Relaxed structures from a DFT study of randomly placed Si atoms on W sites in WSi2 (I4/mmm); 12.2 per 100 lattice sites, or 37% of the W sites

They can include metastable forms, forms that only their symmetry keeps from distorting, and reference structures, such as a clean host or a free molecule. Many lattices were held, and may come from another functional. Learned potentials proposed many of the starting structures, and made any amorphous part.

A periodic cell (149 Si and 40 W atoms), relaxed in PBEsol with the lattice free:
189
Lattice="-11.4149 4.8304 3.9395 6.5987 9.8729 7.8347 1.7121 8.2553 -11.8394" pbc="T T T"
Si 0.328 9.934 -10.466
Si -1.302 8.175 -9.02
Si 1.282 8.012 -8.641
W -3.323 12.939 -7.961
W 0.037 13.146 -7.915
W 3.328 13.14 -7.931
W -0.048 10.1 -7.804
Si -2.836 10.332 -7.703
Si -0.162 6.187 -7.513
Si 2.104 9.044 -6.59
Si -5.154 11.425 -6.632
Si 1.77 11.583 -6.608
Si -8.49 12.421 -6.591
Si -4.795 14.742 -6.602
Si 1.649 14.687 -6.621
Si -1.552 8.269 -6.517
Si -1.482 11.862 -6.408
Si -3.476 12.934 -5.392
Si 6.711 16.149 -5.441
Si -3.313 9.819 -5.268
Si -6.411 13.075 -5.274
Si 3.519 13.619 -5.267
Si -3.118 6.499 -5.154
Si 0.116 6.932 -5.188
Si -6.566 9.734 -5.185
Si -0.131 9.937 -5.221
Si 3.699 10.32 -5.025
Si 0.32 12.889 -5.034
Si -0.678 15.691 -4.733
Si 4.791 17.232 -4.398
Si -7.661 15.043 -4.129
Si 7.576 17.878 -4.094
Si 0.494 4.943 -3.966
W -4.861 8.161 -3.985
W -4.901 11.439 -3.967
W -4.846 14.729 -3.974
W 1.631 14.799 -3.976
W -1.695 8.303 -3.895
W 1.602 8.555 -3.876
Si 1.789 11.198 -3.868
W -7.994 11.519 -3.924
W -1.759 11.514 -3.886
Si 5.174 12.255 -3.933
Si 5.491 14.759 -3.859
Si -2.222 14.227 -3.838
Si 0.784 17.107 -3.452
Si -9.454 9.533 -3.166
Si 4.562 19.17 -3.139
Si -3.154 6.444 -2.679
Si -6.569 9.762 -2.679
Si 3.373 13.433 -2.673
Si 3.456 16.094 -2.676
Si -0.089 3.076 -2.628
Si -0.096 6.775 -2.647
Si -3.36 9.821 -2.606
Si -0.134 9.956 -2.575
Si -6.414 13.087 -2.614
Si -3.012 16.501 -2.595
Si -6.317 16.563 -2.567
Si 3.425 9.96 -2.462
Si -3.505 12.874 -2.466
Si -0.014 13.267 -2.527
Si 6.688 16.372 -2.361
Si -0.59 17.767 -1.616
Si 1.744 11.922 -1.466
Si -4.904 4.85 -1.364
Si -1.629 4.892 -1.401
Si 1.633 4.926 -1.358
Si -8.261 7.91 -1.417
Si -4.779 7.993 -1.414
Si -8.311 11.844 -1.423
Si -1.805 14.641 -1.392
Si -4.408 18.252 -1.406
Si 1.538 8.105 -1.344
Si -1.695 8.219 -1.256
Si -5.101 11.366 -1.255
Si 4.942 11.55 -1.339
Si 5.105 14.738 -1.321
Si -4.825 14.762 -1.256
Si 1.748 14.98 -1.251
Si -1.768 11.331 -1.221
Si 2.716 18.494 -1.126
Si -2.254 19.374 -0.453
Si 0.737 10.1 -0.18
W -3.226 3.319 -0.053
W -6.52 6.499 -0.062
W -0.042 6.474 -0.052
W 3.258 6.6 -0.05
Si -8.613 9.878 -0.117
Si -0.127 15.878 -0.083
W 0.002 3.333 -0.021
W -3.301 6.456 0.011
Si -6.216 9.386 0
W -3.373 9.754 0.039
W -3.313 12.994 0.029
W -6.506 13.164 0.011
W 3.428 13.297 -0.042
W 3.658 16.38 0.01
Si 0.578 19.35 -0.04
Si 3.256 9.489 0.067
W 6.487 13.077 0.088
Si -0.414 12.86 0.165
Si -3.437 16.503 0.187
Si -1.621 8.153 1.197
Si 4.865 11.461 1.232
Si 1.824 11.853 1.189
Si -1.87 14.79 1.213
Si 1.865 17.743 1.239
Si -4.977 4.758 1.254
Si -8.173 4.882 1.259
Si -1.631 4.913 1.283
Si 1.635 4.927 1.259
Si -8.276 7.931 1.261
Si 1.496 8.04 1.271
Si -4.957 11.447 1.297
Si -8.159 11.672 1.296
Si -4.928 14.704 1.307
Si 1.841 14.826 1.281
Si -4.823 7.949 1.358
Si -1.496 17.95 1.38
Si -1.767 11.252 1.451
Si 4.98 14.666 1.583
Si -4.307 18.338 1.573
Si -2.603 20.066 2.018
Si 0.228 10.042 2.254
Si -3.206 3.343 2.524
Si 0.187 16.369 2.471
Si -6.737 3.255 2.607
Si -0.061 3.374 2.648
Si -3.399 6.331 2.648
Si -9.864 6.447 2.645
Si -6.557 6.476 2.58
Si -0.03 6.489 2.6
Si 3.252 6.578 2.57
Si -6.545 9.746 2.586
Si -3.464 9.666 2.604
Si 3.254 9.82 2.572
Si 6.507 12.916 2.625
Si -6.466 13.022 2.62
Si -3.308 13.076 2.616
Si -0.001 13.132 2.626
Si 3.44 13.223 2.684
Si -3.412 16.291 2.673
Si -1.184 8.627 3.619
W 1.589 8.16 3.798
W 1.693 11.552 3.773
W -8.148 5.015 3.924
W -4.971 8.077 3.917
W -8.138 8.159 3.881
W 4.88 8.243 3.852
Si -2.1 11.213 3.939
W -4.965 11.412 3.892
W 4.868 11.416 3.908
W -4.906 14.657 3.935
W -1.601 14.762 3.85
W 1.72 14.782 3.856
Si -1.635 17.444 3.856
Si -2.647 7.145 4.806
Si 3.208 6.67 5.119
Si 3.2 9.836 5.122
Si 0.066 10.086 5.103
Si 0.063 13.149 5.117
Si 3.393 13.219 5.131
Si -9.801 6.61 5.198
Si -3.419 9.664 5.227
Si -6.522 9.807 5.184
Si -6.468 12.992 5.241
Si -3.236 13.101 5.184
Si 0.151 16.338 5.163
Si -3.358 16.232 5.264
Si 1.077 8.291 6.392
Si 1.755 11.685 6.443
Si -8.005 8.263 6.474
Si -4.866 11.445 6.474
Si -1.586 11.364 6.503
Si 4.893 11.514 6.524
Si -4.912 14.658 6.518
Si -1.582 14.686 6.464
Si -4.998 8.182 6.566
W -3.313 9.828 7.715
W 0 13.162 7.732
W -6.521 9.843 7.843
W -3.238 13.106 7.76
W -3.245 16.202 7.824
Si 0.494 10.691 8.371
Si -4.789 11.477 8.969
Si -1.71 11.639 9.111
Si -4.844 14.61 9.152
Si -3.101 13.192 10.523

A periodic cell (149 Si and 40 W atoms), relaxed in PBEsol with the lattice free:
189
Lattice="-11.4213 4.8607 3.9492 6.5846 9.8616 7.8926 1.6766 8.2136 -11.8593" pbc="T T T"
Si -1.297 8.11 -9.025
Si 1.281 7.965 -8.619
W -3.372 12.911 -7.966
W -0.084 10.067 -7.818
Si -2.831 10.312 -7.677
Si -0.052 6.063 -7.506
Si -5.2 11.377 -6.661
Si -8.614 12.417 -6.695
Si 1.731 11.561 -6.613
Si 1.578 14.592 -6.591
Si -4.855 14.701 -6.61
Si -1.547 8.245 -6.524
Si 2.047 9.009 -6.542
Si -1.47 11.902 -6.392
Si -3.522 12.888 -5.403
Si 6.59 16.127 -5.415
Si -3.334 9.809 -5.258
Si -6.487 12.997 -5.286
Si 3.464 13.564 -5.256
Si -3.146 6.507 -5.162
Si 0.119 6.959 -5.205
Si -6.569 9.816 -5.193
Si -0.133 9.948 -5.197
Si 3.594 10.304 -4.993
Si 0.441 12.662 -4.875
Si -0.698 15.664 -4.747
Si 4.716 17.237 -4.412
Si -7.692 14.878 -4.151
Si 0.379 4.944 -4.024
W -4.932 8.147 -3.992
W -4.902 14.678 -4.001
Si 7.405 17.91 -4.021
W -1.722 8.296 -3.905
W 1.594 8.546 -3.858
W -4.943 11.426 -3.946
W -1.795 11.507 -3.882
Si 5.04 12.196 -3.921
Si -2.278 14.218 -3.869
W 1.599 14.761 -3.942
W -8.04 11.486 -3.815
Si 5.448 14.683 -3.724
Si 1.816 11.166 -3.483
Si 0.715 17.049 -3.377
Si -9.275 9.248 -3.291
Si 4.478 19.116 -3.079
Si -3.175 6.443 -2.687
Si -0.105 6.772 -2.654
Si 3.481 15.999 -2.693
Si -0.083 3.073 -2.634
Si -6.579 9.763 -2.639
Si -3.386 9.805 -2.606
Si -6.433 13.076 -2.564
Si 3.241 13.266 -2.589
Si -0.136 13.395 -2.553
Si -6.415 16.477 -2.634
Si -3.113 16.45 -2.607
Si -0.176 9.928 -2.536
Si -3.534 12.872 -2.459
Si 3.52 9.914 -2.412
Si 6.656 16.35 -2.303
Si -0.754 17.649 -1.605
Si -4.933 4.855 -1.354
Si -1.652 4.897 -1.396
Si 1.631 4.921 -1.353
Si -8.262 7.944 -1.381
Si -4.8 7.979 -1.421
Si -1.903 14.681 -1.374
Si -4.592 18.032 -1.415
Si 1.528 8.091 -1.335
Si -1.709 8.217 -1.26
Si 4.943 11.546 -1.285
Si -8.327 11.836 -1.34
Si -4.849 14.785 -1.272
Si -1.783 11.332 -1.223
Si -5.096 11.374 -1.222
Si 1.42 12.117 -1.161
Si 5.06 14.698 -1.236
Si 1.758 14.994 -1.222
Si 2.741 18.455 -1.074
Si -2.939 19.73 -0.47
Si 0.597 19.317 -0.17
W -6.543 6.512 -0.059
W -0.054 6.473 -0.055
Si -6.278 9.376 -0.062
Si 0.724 10.053 -0.092
Si -0.148 15.776 -0.069
W -3.249 3.322 -0.031
W -0.01 3.328 -0.029
W -3.321 6.461 0.012
W 3.254 6.595 -0.038
W -3.395 9.75 0.044
Si -8.724 9.873 -0.019
W -3.305 12.991 0.049
W -6.5 13.185 0.043
W 3.398 13.252 0.025
Si 3.221 9.461 0.075
W 3.628 16.339 0.08
W 6.452 13.056 0.171
Si -0.496 12.902 0.313
Si -3.327 16.663 0.334
Si -1.386 18.244 0.915
Si -1.646 8.144 1.202
Si -4.992 4.772 1.265
Si -8.204 4.885 1.27
Si -1.639 4.916 1.286
Si 1.622 4.921 1.265
Si -8.282 7.926 1.289
Si 1.495 8.014 1.29
Si 4.833 11.408 1.283
Si -4.968 11.457 1.32
Si -8.153 11.702 1.317
Si 1.873 11.766 1.322
Si 1.87 14.73 1.347
Si -4.882 14.786 1.294
Si -1.934 14.818 1.266
Si 1.846 17.771 1.271
Si -1.459 1.744 1.388
Si -4.851 7.969 1.351
Si -1.773 11.191 1.46
Si 4.954 14.646 1.644
Si -4.306 18.406 1.707
Si -2.572 20.11 2.094
Si 0.222 10.043 2.327
Si 0.266 16.227 2.355
Si -3.229 3.365 2.543
Si -6.723 3.287 2.598
Si -3.417 6.349 2.642
Si -6.574 6.48 2.594
Si -0.039 6.485 2.604
Si 3.246 6.563 2.589
Si -3.494 9.67 2.619
Si -6.569 9.776 2.591
Si 3.247 9.799 2.619
Si -0.053 3.365 2.664
Si -9.886 6.455 2.652
Si 6.475 12.852 2.689
Si -6.439 13.044 2.657
Si -3.316 13.081 2.652
Si -0.008 13.098 2.721
Si 3.448 13.206 2.786
Si -3.389 16.354 2.803
Si -1.291 17.516 3.473
Si -1.183 8.592 3.64
W 1.571 8.142 3.813
W -1.691 4.914 3.877
W 1.599 4.892 3.902
W -8.175 5.02 3.932
W -4.995 8.085 3.923
W -8.157 8.176 3.89
W 4.874 8.208 3.882
W -4.977 11.418 3.922
W 1.685 11.528 3.887
W -1.614 14.794 3.914
W 1.693 14.756 3.928
Si -2.116 11.206 3.951
W 4.859 11.377 3.982
W -4.903 14.677 3.966
Si -2.667 7.135 4.817
Si 3.184 9.797 5.147
Si -9.812 6.635 5.199
Si 3.19 6.635 5.157
Si -3.44 9.665 5.246
Si -6.547 9.811 5.204
Si 0.02 10.067 5.167
Si -3.246 13.117 5.226
Si 0.027 13.138 5.203
Si 3.36 13.195 5.214
Si 0.089 16.314 5.215
Si -6.481 13.013 5.271
Si -3.333 16.294 5.319
Si 1.047 8.269 6.409
Si -8.055 8.264 6.497
Si -1.62 11.376 6.536
Si -4.884 11.456 6.498
Si 1.709 11.666 6.541
Si -1.616 14.695 6.53
Si -5.028 8.188 6.582
Si 4.862 11.543 6.577
Si -4.914 14.674 6.561
W -3.339 9.83 7.752
W -3.266 13.103 7.803
W -0.043 13.157 7.821
W -6.554 9.84 7.852
W -3.271 16.205 7.894
Si 0.433 10.691 8.468
Si -4.846 11.436 8.988
Si -1.801 11.583 9.167
Si -4.867 14.592 9.224
Si -3.104 13.171 10.556

A periodic cell (149 Si and 40 W atoms), relaxed in PBEsol with the lattice free:
189
Lattice="-11.4754 4.8327 3.8271 6.5853 9.7226 7.6667 -1.6298 8.304 -11.7661" pbc="T T T"
Si -3.351 9.722 -10.357
Si -1.528 8.068 -9.378
Si -8.118 11.466 -9.192
Si -1.904 11.454 -9.191
Si -4.875 11.354 -9.105
W -0.203 9.866 -7.986
W -0.241 12.991 -8.019
W -6.566 9.83 -7.887
W -9.707 13.065 -7.918
W -3.389 13.089 -7.881
Si -2.937 9.394 -7.849
W -6.578 13.066 -7.85
Si -1.297 7.863 -6.686
Si 1.421 11.419 -6.696
Si -11.402 11.506 -6.656
Si -1.729 14.68 -6.676
Si -4.949 8.23 -6.612
Si -4.93 11.449 -6.623
Si -8.188 11.468 -6.587
Si -1.764 11.5 -6.616
Si -5.025 14.701 -6.609
Si -8.102 14.799 -6.574
Si -9.67 9.738 -5.361
Si -0.08 9.848 -5.379
Si -0.08 13.041 -5.398
Si -3.378 16.224 -5.379
Si -10.035 16.282 -5.433
Si -3.258 6.66 -5.286
Si -6.54 9.841 -5.302
Si -3.262 9.837 -5.318
Si -6.546 12.983 -5.279
Si -3.348 13.114 -5.314
Si -9.719 13.244 -5.32
Si -0.135 16.427 -5.268
Si 3.448 16.375 -5.265
Si 0.158 6.498 -5.11
W 1.606 14.704 -4.215
Si -8.41 17.481 -4.162
W 1.647 17.913 -4.162
W -1.628 8.28 -4.063
W 1.619 11.504 -4.142
W -1.665 14.675 -4.053
W -4.814 17.965 -4.092
W -8.156 8.233 -3.976
W -4.91 8.265 -4.038
Si -11.097 11.123 -3.999
W -8.231 11.39 -3.979
W -4.921 11.439 -4.024
W -1.676 11.513 -4.012
W -4.949 14.685 -3.957
W -1.622 5.022 -3.892
Si -7.805 14.865 -3.941
Si 3.287 16.315 -2.862
Si 0.018 9.928 -2.841
Si 0.017 13.122 -2.78
Si -9.701 13.291 -2.84
Si 3.179 13.25 -2.844
Si -3.256 16.24 -2.753
Si 0.008 16.294 -2.833
Si -6.472 16.514 -2.794
Si 0.135 19.446 -2.796
Si -6.469 6.643 -2.669
Si -3.217 6.723 -2.745
Si -6.575 9.848 -2.724
Si -3.264 9.847 -2.719
Si -6.525 13.017 -2.678
Si -3.317 13.092 -2.719
Si 0.03 6.664 -2.644
Si -0.033 3.449 -2.486
Si -9.699 9.726 -2.544
Si -8.296 17.997 -1.69
Si 1.635 14.772 -1.562
Si -1.572 8.319 -1.474
Si 1.768 8.41 -1.474
Si -5.022 11.374 -1.484
Si 1.708 11.561 -1.537
Si -1.583 17.933 -1.546
Si 1.617 17.884 -1.519
Si -4.711 18.048 -1.539
Si -4.862 21.282 -1.471
Si -7.956 7.997 -1.356
Si -11.511 8.203 -1.413
Si -4.979 8.316 -1.422
Si -1.495 11.433 -1.355
Si -8.178 11.511 -1.398
Si -1.611 14.693 -1.431
Si -8.088 14.757 -1.375
Si -5.046 14.882 -1.356
Si -4.662 4.943 -1.263
Si -1.862 4.958 -1.314
Si -3.36 6.936 -0.318
Si 0.19 9.75 -0.336
Si -6.55 16.868 -0.263
W -6.464 19.544 -0.266
W -3.147 19.556 -0.255
Si 0.048 0.523 -0.177
Si -3.486 12.676 -0.21
W -9.836 13.127 -0.224
W 0.075 13.217 -0.174
W 3.293 13.227 -0.237
W -3.164 16.346 -0.173
W 0.048 16.336 -0.216
W 3.285 16.35 -0.236
W -9.906 6.612 -0.103
Si -9.552 9.336 -0.064
W -6.531 9.879 -0.084
W -3.35 9.926 -0.128
W -6.461 13.054 -0.069
W -3.278 3.115 -0.006
Si -0.569 3.199 0.087
Si -0.233 6.24 0.065
Si -6.377 6.063 0.168
Si 3.381 9.441 0.487
Si 1.699 11.457 0.892
Si 1.424 4.527 1.092
Si -7.874 7.902 1.148
Si -1.682 8.115 1.066
Si -8.231 11.468 1.083
Si -8.128 14.741 1.141
Si -4.747 14.659 1.103
Si -1.572 14.7 1.104
Si 4.916 14.722 1.132
Si 1.708 14.783 1.107
Si -1.544 17.913 1.076
Si -4.788 17.985 1.098
Si -1.432 11.46 1.165
Si -4.756 4.713 1.338
Si -8.211 4.849 1.255
Si -1.97 4.914 1.305
Si -4.948 8.237 1.251
Si -4.995 11.349 1.292
Si 1.672 8.15 1.674
Si -6.67 16.413 2.226
Si 2.999 6.206 2.327
Si -0.153 9.639 2.327
Si -6.538 19.575 2.306
Si -9.667 6.54 2.447
Si -9.75 9.682 2.434
Si -3.049 9.938 2.428
Si -3.296 13.135 2.415
Si 0.225 13.211 2.418
Si 3.315 13.174 2.414
Si -3.17 16.337 2.433
Si 0.061 16.335 2.406
Si -3.435 6.417 2.548
Si -0.024 6.455 2.595
Si -6.702 9.935 2.584
Si -6.48 13.039 2.621
Si -6.356 6.498 2.705
Si 2.919 10.586 2.842
Si -8.489 11.544 3.509
Si -5.1 15.155 3.55
W -1.798 7.961 3.746
Si -1.481 11.971 3.732
W -1.49 14.725 3.731
W -4.839 18.1 3.67
W -8.097 7.981 3.768
Si -4.581 8.601 3.761
W -4.797 11.357 3.809
W 5.083 11.543 3.768
W 1.76 14.78 3.765
Si 1.946 8.566 4.023
Si 0.987 11.404 4.01
Si 4.01 9.453 4.815
Si 2.841 6.426 4.949
Si -0.105 9.483 4.946
Si -6.664 16.389 4.898
Si -9.726 6.375 4.985
Si 3.248 12.949 4.988
Si -3.398 13.242 4.965
Si -3.205 16.297 4.993
Si -6.625 9.812 5.051
Si -2.917 9.939 5.055
Si -6.423 12.821 5.251
Si 0.091 13.33 5.294
Si -4.86 8.257 6.248
Si 1.743 11.156 6.32
Si 4.782 11.327 6.307
Si -1.568 11.61 6.31
Si -5.033 14.569 6.291
Si -4.682 11.266 6.362
Si -1.672 14.719 6.388
Si -0.433 9.794 7.579
Si -6.678 12.093 7.618
W -3.239 13.062 7.627
Si 0.453 12.706 7.735
Si -4.84 14.596 8.827
Si -4.765 11.326 8.912
Si -1.694 11.478 8.915

A periodic cell (149 Si and 40 W atoms), relaxed in PBEsol with the lattice free:
189
Lattice="-4.9163 -5.0333 11.6526 -9.6809 9.8667 -0.0196 -6.5568 -9.9523 -7.7238" pbc="T T T"
Si -8.046 -8.28 -6.452
Si -11.322 -5.135 -6.505
Si -14.601 -1.833 -6.529
Si -12.8 -3.569 -5.285
Si -6.54 -6.617 -5.181
Si -9.767 -3.418 -5.214
Si -9.783 -6.74 -5.141
Si -16.274 -0.099 -5.103
Si -13.091 0.009 -5.046
Si -14.205 -2.074 -4.085
W -11.362 -5.15 -3.852
W -8.137 -5.064 -3.914
W -14.605 -4.978 -3.888
W -8.241 -11.571 -3.797
W -11.42 -8.334 -3.803
W -8.197 -8.29 -3.831
W -4.864 -5.005 -3.848
W -11.401 1.631 -3.794
W -14.629 1.657 -3.833
Si -8.487 -1.474 -3.738
Si -11.463 -1.273 -3.687
Si -9.846 -3.396 -2.726
Si -16.124 -0.152 -2.677
Si -9.665 3.322 -2.652
Si -9.808 -9.922 -2.564
Si -13.039 -6.713 -2.579
Si -6.55 -6.587 -2.631
Si -12.827 -3.486 -2.629
Si -6.42 -3.294 -2.632
Si -3.29 -3.336 -2.583
Si -16.189 -3.187 -2.61
Si -6.472 -0.095 -2.628
Si -9.736 -6.701 -2.54
Si -12.976 3.272 -2.528
Si -9.826 0.112 -2.435
Si -13.07 0.222 -2.338
Si -14.452 -1.699 -1.601
Si -8.025 4.915 -1.467
Si -8.057 -4.758 -1.393
Si -14.524 -5.112 -1.307
Si -11.428 -5.069 -1.257
Si -8.127 -1.657 -1.278
Si -4.831 -1.668 -1.302
Si -1.652 -1.713 -1.301
Si -5.001 1.636 -1.349
Si -11.438 5.004 -1.33
Si -8.527 -11.707 -1.2
Si -7.867 -8.589 -1.211
Si -11.537 -8.347 -1.187
Si -4.894 -4.935 -1.229
Si -11.458 -1.612 -1.155
Si -8.121 1.537 -1.176
Si -11.337 1.721 -1.202
Si -14.619 1.894 -1.179
Si -6.85 -6.742 -0.202
Si -9.737 -9.558 -0.126
Si -9.503 -6.235 -0.072
Si -15.821 -3.288 -0.053
W -9.759 -3.287 -0.095
W -9.692 6.524 -0.061
W -16.155 -6.723 -0.028
W -13.044 -3.429 -0.03
W -3.269 -3.283 0.029
W -6.478 -3.228 -0.013
W -6.444 -0.081 0.013
Si -3.366 0.307 0.008
W -3.322 3.055 -0.009
W -6.507 3.213 -0.007
Si -9.872 3.649 -0.025
W -9.681 9.708 -0.002
W -13.041 -6.689 0.084
Si -16.387 -0.78 0.069
W -9.697 -0.101 0.094
Si -13.811 0.058 0.099
W -12.857 3.438 0.118
Si -11.825 1.094 1.07
Si -17.975 -5.255 1.248
Si -7.99 4.986 1.223
Si -11.373 -11.682 1.282
Si -14.68 -8.427 1.349
Si -11.35 -5.047 1.291
Si -4.97 -4.979 1.281
Si -8.035 -4.772 1.264
Si -18.113 -2.016 1.317
Si -11.501 -1.757 1.321
Si -8.11 -1.668 1.313
Si -4.824 -1.671 1.294
Si -1.659 -1.686 1.285
Si -11.465 -8.434 1.402
Si -14.661 -5.164 1.381
Si -14.452 -1.81 1.41
Si -8.224 1.638 1.357
Si -5.014 1.656 1.369
Si -11.348 5.075 1.391
Si -14.555 1.894 1.474
Si -8.205 -8.411 1.739
Si -6.687 -6.643 2.294
Si -9.767 -10.149 2.41
Si -9.733 -6.651 2.467
Si -9.715 -3.256 2.503
Si -9.589 3.406 2.533
Si -16.305 -6.757 2.637
Si -19.576 -3.665 2.621
Si -16.371 -3.59 2.568
Si -13.062 -3.551 2.633
Si -3.272 -3.281 2.646
Si -6.488 -3.164 2.6
Si -6.466 -0.049 2.601
Si -3.229 0.029 2.598
Si -6.5 3.294 2.605
Si -9.692 6.657 2.576
Si -13.148 -10.156 2.731
Si -12.896 -6.564 2.73
Si -16.339 -0.339 2.666
Si -13.157 -0.158 2.704
Si -9.912 -0.235 2.673
Si -12.55 3.239 2.689
Si -10.833 1.74 3.708
Si -14.522 -8.106 3.842
Si -5.341 -5.037 3.804
W -8.171 -4.851 3.841
W -17.933 -5.198 3.947
Si -11.126 -4.736 3.868
W -17.987 -2.027 3.879
W -14.753 -2.023 3.913
W -8.136 -1.715 3.912
W -4.848 -1.618 3.912
W -11.247 5.113 3.933
Si -11.206 -11.444 3.979
Si -11.392 -8.177 4.04
W -14.736 -5.147 3.997
W -11.426 -1.904 3.951
Si -8.2 1.06 4.023
Si -14.316 1.927 4.012
Si -8.006 -8.564 4.154
Si -6.682 -6.74 5.02
Si -9.664 -6.641 5.043
Si -13.173 -0.254 5.042
Si -13.238 -10.085 5.138
Si -3.331 -3.39 5.135
Si -9.631 3.439 5.089
Si -9.756 -9.98 5.187
Si -19.592 -3.552 5.214
Si -16.368 -3.511 5.24
Si -13.1 -3.54 5.214
Si -6.515 -3.294 5.201
Si -16.211 -0.339 5.16
Si -12.779 3.427 5.226
Si -16.308 -6.834 5.298
Si -9.706 -3.282 5.251
Si -6.417 -0.098 5.268
Si -13.068 -6.723 5.38
Si -9.989 -0.192 5.396
Si -11.277 1.824 6.258
Si -11.412 -5.186 6.435
Si -4.9 -5.12 6.364
Si -8.137 -5.015 6.437
Si -14.775 -5.01 6.53
Si -14.674 -1.895 6.522
Si -11.632 -1.898 6.517
Si -17.936 -1.834 6.459
Si -8.098 -1.76 6.508
Si -14.683 1.313 6.452
Si -8.131 1.505 6.525
Si -8.192 -8.424 6.551
Si -11.49 -8.331 6.613
Si -4.902 -1.755 6.552
Si -11.086 5.135 6.553
Si -12.664 0.252 7.555
W -9.694 -6.702 7.71
W -6.553 -6.721 7.694
W -3.395 -3.518 7.749
W -13.076 -3.544 7.835
W -9.785 -3.463 7.769
W -6.547 -3.467 7.765
W -16.319 -0.219 7.764
W -6.567 -0.173 7.841
Si -13.345 3.036 7.779
Si -9.925 -0.671 7.867
Si -11.044 1.514 8.909
Si -8.135 -5.061 9.035
Si -14.728 1.405 9.014
Si -5.032 -5.08 9.059
Si -11.57 -1.947 9.079
Si -8.087 -1.912 9.089
Si -12.961 3.106 10.273
Si -6.254 -3.235 10.41
Si -9.641 -0.148 10.385
W -11.392 1.451 11.469
